Relaxed surfaces of TaWMnSi6 (I4mm)

Miller indices refer to the conventional cell with roughly a = 3.2 Å, c = 23.2 Å. A slab's termination, or an adsorbate's site, needn't be the most stable one. Unless it was free, the lattice is the bulk crystal's, which may come from another functional.

A (110) slab (4 Mn, 24 Si, 4 Ta and 4 W atoms, net moment 1.5 μB), relaxed in RPBE:
36
Lattice="4.5671 0 0 -2.2835 11.7848 0 0 0 21.7506" pbc="T T F"
Si -0.001 10.373 7.315
Ta 0.001 0.06 7.411
Si 2.284 1.492 7.363
Si 2.284 6.414 7.443
Si 2.284 9.018 7.404
Si 0 5.111 7.542
Si 0 2.772 7.578
W 0 7.715 7.573
Mn 2.284 3.947 7.818
Ta 2.283 0.014 9.678
Si 0 1.377 9.712
Si 0 6.438 9.738
Si 0 9.089 9.702
Si 2.283 10.438 9.681
Si 2.284 2.683 9.775
Mn 0 3.943 9.833
Si 2.283 5.157 9.783
W 2.283 7.754 9.759
Mn 2.283 3.943 11.917
Si 2.284 1.377 12.039
Si 0 2.683 11.975
Si 0 5.157 11.968
Si 2.283 6.438 12.013
W 0 7.754 11.992
Si 2.283 9.089 12.049
Ta 0 0.014 12.072
Si 0 10.438 12.069
Mn 0 3.947 13.932
Si 2.283 2.772 14.173
Si 2.284 5.111 14.209
W 2.284 7.715 14.177
Ta 2.284 0.06 14.339
Si 0 6.414 14.308
Si 0 9.018 14.346
Si 0.001 1.492 14.387
Si 2.283 10.373 14.435

A (110) slab with H added as an adsorbate (1 H, 8 Mn, 48 Si, 8 Ta and 8 W atoms, net moment 2.5 μB), relaxed in RPBE with the first 36 atoms held:
73
Lattice="9.1342 0 0 -2.2835 11.7848 0 0 0 21.7506" pbc="T T F"
Si 2.284 1.492 6.113
Si 6.852 1.492 6.113
Si -0.001 10.373 6.065
Si 4.566 10.373 6.065
Ta 0.001 0.06 6.161
Ta 4.568 0.06 6.161
Si 2.284 6.414 6.193
Si 6.851 6.414 6.193
Si 2.284 9.018 6.154
Si 6.851 9.018 6.154
Si 0 2.772 6.327
Si 4.567 2.772 6.327
Si 0 5.111 6.292
Si 4.567 5.111 6.292
W 0 7.715 6.323
W 4.567 7.715 6.323
Mn 2.284 3.947 6.568
Mn 6.851 3.947 6.568
Ta 2.283 0.014 8.428
Ta 6.851 0.014 8.428
Si 2.283 10.438 8.431
Si 6.85 10.438 8.431
Si 0 1.377 8.462
Si 4.567 1.377 8.462
Si 2.284 2.683 8.526
Si 6.851 2.683 8.526
Si 2.283 5.157 8.533
Si 6.85 5.157 8.533
Si 0 6.438 8.488
Si 4.567 6.438 8.488
W 2.283 7.754 8.509
W 6.85 7.754 8.509
Si 0 9.089 8.452
Si 4.567 9.089 8.452
Mn 0 3.943 8.583
Mn 4.567 3.943 8.583
Si 0.001 2.693 10.702
Si 4.565 2.67 10.741
Mn 2.302 3.937 10.672
Mn 6.831 3.937 10.671
Si 0.005 5.164 10.704
Si 4.565 5.152 10.736
Si 6.845 6.428 10.748
W 0.013 7.755 10.748
Ta -0.001 0.017 10.809
Ta 4.567 0.018 10.807
Si 2.285 1.372 10.787
Si 6.848 1.37 10.786
Si 2.29 6.433 10.78
W 4.556 7.753 10.757
Si 2.283 9.108 10.827
Si 6.851 9.08 10.777
Si -0.003 10.437 10.819
Si 4.568 10.435 10.821
Mn 0.016 3.968 12.654
Mn 4.55 3.924 12.754
Si 2.252 2.778 12.929
Si 6.872 2.77 12.923
W 6.856 7.684 12.904
Si 2.236 5.125 12.955
Si 6.907 5.104 12.968
W 2.283 7.733 13.015
Ta 2.175 0.047 13.086
Ta 6.959 0.042 13.088
Si -0.002 1.613 13.12
Si -0.002 6.426 13.069
Si 4.58 6.421 13.075
Si -0.017 8.995 13.113
Si 4.594 8.985 13.121
Si 4.567 1.311 13.2
Si 6.855 10.233 13.171
Si 2.275 10.52 13.207
H 2.273 7.73 14.772

A (110) slab with H added as an adsorbate (1 H, 8 Mn, 48 Si, 8 Ta and 8 W atoms, net moment 1.9 μB), relaxed in RPBE with the first 36 atoms held:
73
Lattice="9.1342 0 0 -2.2835 11.7848 0 0 0 21.7506" pbc="T T F"
Si 2.284 1.492 6.113
Si 6.852 1.492 6.113
Si -0.001 10.373 6.065
Si 4.566 10.373 6.065
Ta 0.001 0.06 6.161
Ta 4.568 0.06 6.161
Si 2.284 6.414 6.193
Si 6.851 6.414 6.193
Si 2.284 9.018 6.154
Si 6.851 9.018 6.154
Si 0 2.772 6.327
Si 4.567 2.772 6.327
Si 0 5.111 6.292
Si 4.567 5.111 6.292
W 0 7.715 6.323
W 4.567 7.715 6.323
Mn 2.284 3.947 6.568
Mn 6.851 3.947 6.568
Ta 2.283 0.014 8.428
Ta 6.851 0.014 8.428
Si 2.283 10.438 8.431
Si 6.85 10.438 8.431
Si 0 1.377 8.462
Si 4.567 1.377 8.462
Si 2.284 2.683 8.526
Si 6.851 2.683 8.526
Si 2.283 5.157 8.533
Si 6.85 5.157 8.533
Si 0 6.438 8.488
Si 4.567 6.438 8.488
W 2.283 7.754 8.509
W 6.85 7.754 8.509
Si 0 9.089 8.452
Si 4.567 9.089 8.452
Mn 0 3.943 8.583
Mn 4.567 3.943 8.583
Si 0 2.685 10.721
Si 4.557 2.693 10.703
Mn 2.291 3.944 10.659
Mn 6.835 3.943 10.668
Si 0.001 5.16 10.71
Si 4.572 5.158 10.724
W 0.003 7.756 10.742
W 4.568 7.752 10.74
Ta 4.57 0.018 10.843
Ta 9.128 0.015 10.831
Si 2.289 1.371 10.774
Si 6.849 1.388 10.792
Si 2.289 6.436 10.759
Si 6.852 6.437 10.763
Si 2.287 9.092 10.801
Si 6.853 9.089 10.799
Si 0.006 10.44 10.816
Si 4.566 10.432 10.813
Mn 4.551 3.931 12.71
Mn 0.007 3.955 12.668
Si 2.237 2.797 12.88
Si 6.94 2.777 12.932
W 2.288 7.714 12.922
W 6.855 7.713 12.926
Si 2.276 5.123 12.966
Si 6.864 5.115 12.961
Ta 2.315 0.058 13.089
Ta 6.906 0.059 13.081
Si 4.648 1.501 13.11
Si 0.009 6.41 13.051
Si 4.572 6.415 13.056
Si -0.004 9.005 13.102
Si 4.582 9.016 13.089
Si 0.035 1.476 13.167
Si 2.357 10.337 13.202
Si 6.912 10.367 13.199
H 3.642 0.827 14.304

A (110) slab with H added as an adsorbate (1 H, 8 Mn, 48 Si, 8 Ta and 8 W atoms, net moment 3 μB), relaxed in RPBE with the first 36 atoms held:
73
Lattice="9.1342 0 0 -2.2835 11.7848 0 0 0 21.7506" pbc="T T F"
Si 2.284 1.492 6.113
Si 6.852 1.492 6.113
Si -0.001 10.373 6.065
Si 4.566 10.373 6.065
Ta 0.001 0.06 6.161
Ta 4.568 0.06 6.161
Si 2.284 6.414 6.193
Si 6.851 6.414 6.193
Si 2.284 9.018 6.154
Si 6.851 9.018 6.154
Si 0 2.772 6.327
Si 4.567 2.772 6.327
Si 0 5.111 6.292
Si 4.567 5.111 6.292
W 0 7.715 6.323
W 4.567 7.715 6.323
Mn 2.284 3.947 6.568
Mn 6.851 3.947 6.568
Ta 2.283 0.014 8.428
Ta 6.851 0.014 8.428
Si 2.283 10.438 8.431
Si 6.85 10.438 8.431
Si 0 1.377 8.462
Si 4.567 1.377 8.462
Si 2.284 2.683 8.526
Si 6.851 2.683 8.526
Si 2.283 5.157 8.533
Si 6.85 5.157 8.533
Si 0 6.438 8.488
Si 4.567 6.438 8.488
W 2.283 7.754 8.509
W 6.85 7.754 8.509
Si 0 9.089 8.452
Si 4.567 9.089 8.452
Mn 0 3.943 8.583
Mn 4.567 3.943 8.583
Si 0 2.685 10.72
Si 4.567 2.683 10.721
Mn 2.283 3.941 10.674
Mn 6.851 3.944 10.672
Si -0.001 5.157 10.722
Si 4.568 5.157 10.722
W 4.567 7.752 10.743
Ta 4.572 0.014 10.804
Ta 9.129 0.014 10.804
Si 2.284 1.377 10.812
Si 6.851 1.38 10.781
Si 2.284 6.439 10.766
Si 6.85 6.438 10.764
W 0 7.759 10.753
Si 2.284 9.093 10.796
Si 6.85 9.091 10.794
Si 0 10.427 10.83
Si 4.567 10.437 10.806
Mn 0.009 3.949 12.688
Mn 4.557 3.942 12.688
Si 2.284 2.78 12.923
Si 6.847 2.771 12.939
W 2.281 7.725 12.926
W 6.853 7.719 12.925
Si 2.284 5.117 12.962
Si 6.85 5.11 12.959
Ta 6.859 0.058 13.075
Si -0.011 1.498 13.089
Si 4.58 1.475 13.095
Si -0.001 6.425 13.081
Si 4.568 6.42 13.065
Si 0 9.02 13.104
Si 4.568 9.019 13.096
Ta 2.277 0.078 13.23
Si 2.298 10.393 13.158
Si 6.834 10.368 13.154
H 2.271 0.333 15.023
